Relaxed structures: Fm-3m Ca(111) on Pm-3m ScAl3(111)

9 cells of Ca(111) on 4 of ScAl3(111), with [1-10] along [10-1]; the film is strained by −2.1% and −2.1% in the plane and +0.5% along its normal. The learned potential PET-MAD placed the film on the substrate, for up to three pairs of terminations. DFT then relaxed up to 6 Å on each side of the interface, with the rest of the substrate held and the rest of the film rigid, and the same atoms of each slab alone.

The interface (Al60Ca36Sc20), relaxed in r2SCAN+rVV10:
116
Lattice="11.5384 0 0 -5.7692 9.9926 0 0 0 35.84" pbc="T T F"
Al 1.458 0.847 6.954
Al 4.307 0.847 6.956
Al 7.228 0.847 6.954
Al 10.076 0.847 6.956
Sc -0.005 3.335 7.041
Al 2.882 3.308 6.955
Sc 5.764 3.335 7.041
Al 8.652 3.308 6.955
Al -1.426 5.844 6.954
Al 1.422 5.843 6.956
Al 4.343 5.844 6.954
Al 7.191 5.843 6.956
Sc -2.889 8.331 7.041
Al -0.002 8.304 6.955
Sc 2.88 8.331 7.041
Al 5.767 8.304 6.955
Al 2.882 0.013 9.355
Sc 5.766 0.001 9.418
Al 8.651 0.013 9.355
Sc 11.536 0.001 9.418
Al 1.451 2.494 9.356
Al 4.314 2.494 9.356
Al 7.22 2.494 9.356
Al 10.083 2.494 9.356
Al -0.003 5.01 9.355
Sc 2.882 4.997 9.418
Al 5.766 5.01 9.355
Sc 8.651 4.997 9.418
Al -1.434 7.49 9.356
Al 1.429 7.49 9.356
Al 4.335 7.49 9.356
Al 7.199 7.49 9.356
Al 0 1.665 11.736
Sc 2.885 1.665 11.736
Al 5.769 1.665 11.736
Sc 8.654 1.665 11.736
Al -1.442 4.164 11.736
Al 1.442 4.164 11.736
Al 4.327 4.164 11.736
Al 7.211 4.164 11.736
Al -2.885 6.662 11.736
Sc 0 6.662 11.736
Al 2.885 6.662 11.736
Sc 5.769 6.662 11.736
Al -4.327 9.16 11.736
Al -1.442 9.16 11.736
Al 1.442 9.16 11.736
Al 4.327 9.16 11.736
Sc 5.775 3.329 13.997
Al 1.454 0.836 14.137
Al 4.325 0.82 14.074
Al 7.225 0.821 14.079
Al 10.093 0.835 14.14
Sc 0.005 3.331 14.128
Al 2.874 3.327 14.078
Al 8.672 3.327 14.08
Al -1.422 5.838 14.133
Al 1.43 5.837 14.13
Al 4.326 5.842 14.08
Al 7.222 5.838 14.077
Sc -2.881 8.325 14.123
Al 0.003 8.306 14.131
Sc 2.888 8.324 14.128
Al 5.773 8.317 14.139
Al 4.364 2.514 16.311
Al 7.177 2.52 16.329
Al 5.775 4.959 16.322
Sc 5.775 0.026 16.402
Sc 2.908 4.984 16.397
Sc 8.638 4.982 16.407
Sc 0.005 0.001 16.495
Al 2.927 0.068 16.53
Al 8.627 0.062 16.547
Al 1.521 2.494 16.546
Al 10.029 2.49 16.545
Al 7.177 7.429 16.537
Al 0.006 4.981 16.644
Al 4.367 7.434 16.555
Al 1.46 7.502 16.639
Al -1.453 7.506 16.657
Ca 3.764 2.179 19.21
Ca 7.805 2.188 19.224
Ca 5.79 5.672 19.223
Ca 0.008 2.34 19.322
Ca -3.743 8.844 19.317
Ca 3.786 8.86 19.334
Ca -1.871 5.595 19.431
Ca 1.91 5.591 19.419
Ca 0.018 8.86 19.431
Ca 1.948 1.146 22.528
Ca 9.631 1.147 22.539
Ca 5.79 1.156 22.5
Ca 3.882 4.463 22.494
Ca 7.703 4.467 22.504
Ca 5.79 7.795 22.533
Ca 0.02 4.471 22.582
Ca -1.909 7.803 22.581
Ca 1.946 7.8 22.587
Ca 0.006 0.04 25.758
Ca 3.852 0.04 25.758
Ca 7.698 0.04 25.758
Ca -1.918 3.371 25.758
Ca 1.929 3.371 25.758
Ca 5.775 3.371 25.758
Ca -3.841 6.702 25.758
Ca 0.006 6.702 25.758
Ca 3.852 6.702 25.758
Ca 0.003 2.27 28.922
Ca 3.849 2.27 28.922
Ca 7.695 2.27 28.922
Ca -1.92 5.601 28.922
Ca 1.926 5.601 28.922
Ca 5.772 5.601 28.922
Ca -3.843 8.931 28.922
Ca 0.003 8.931 28.922
Ca 3.849 8.931 28.922

The strained slab of Fm-3m Ca(111) alone (Ca36), relaxed in r2SCAN+rVV10:
36
Lattice="11.5384 0 0 -5.7692 9.9926 0 0 0 23.04" pbc="T T F"
Ca 0.019 2.262 6.767
Ca 3.866 2.262 6.768
Ca 7.713 2.259 6.774
Ca -1.902 5.595 6.764
Ca 1.943 5.592 6.76
Ca 5.793 5.59 6.77
Ca -3.822 8.925 6.764
Ca 0.024 8.925 6.764
Ca 3.872 8.922 6.762
Ca 1.946 1.161 9.91
Ca 5.787 1.163 9.91
Ca 9.638 1.157 9.91
Ca 0.026 4.492 9.907
Ca 3.869 4.493 9.908
Ca 7.72 4.491 9.91
Ca -1.897 7.822 9.909
Ca 1.95 7.823 9.906
Ca 5.797 7.822 9.909
Ca 0.022 0.049 13.115
Ca 3.868 0.049 13.115
Ca 7.714 0.049 13.115
Ca -1.901 3.379 13.115
Ca 1.945 3.379 13.115
Ca 5.791 3.379 13.115
Ca -3.824 6.71 13.115
Ca 0.022 6.71 13.115
Ca 3.868 6.71 13.115
Ca 0.019 2.278 16.28
Ca 3.865 2.278 16.28
Ca 7.711 2.278 16.28
Ca -1.904 5.609 16.28
Ca 1.942 5.609 16.28
Ca 5.788 5.609 16.28
Ca -3.827 8.94 16.28
Ca 0.019 8.94 16.28
Ca 3.865 8.94 16.28
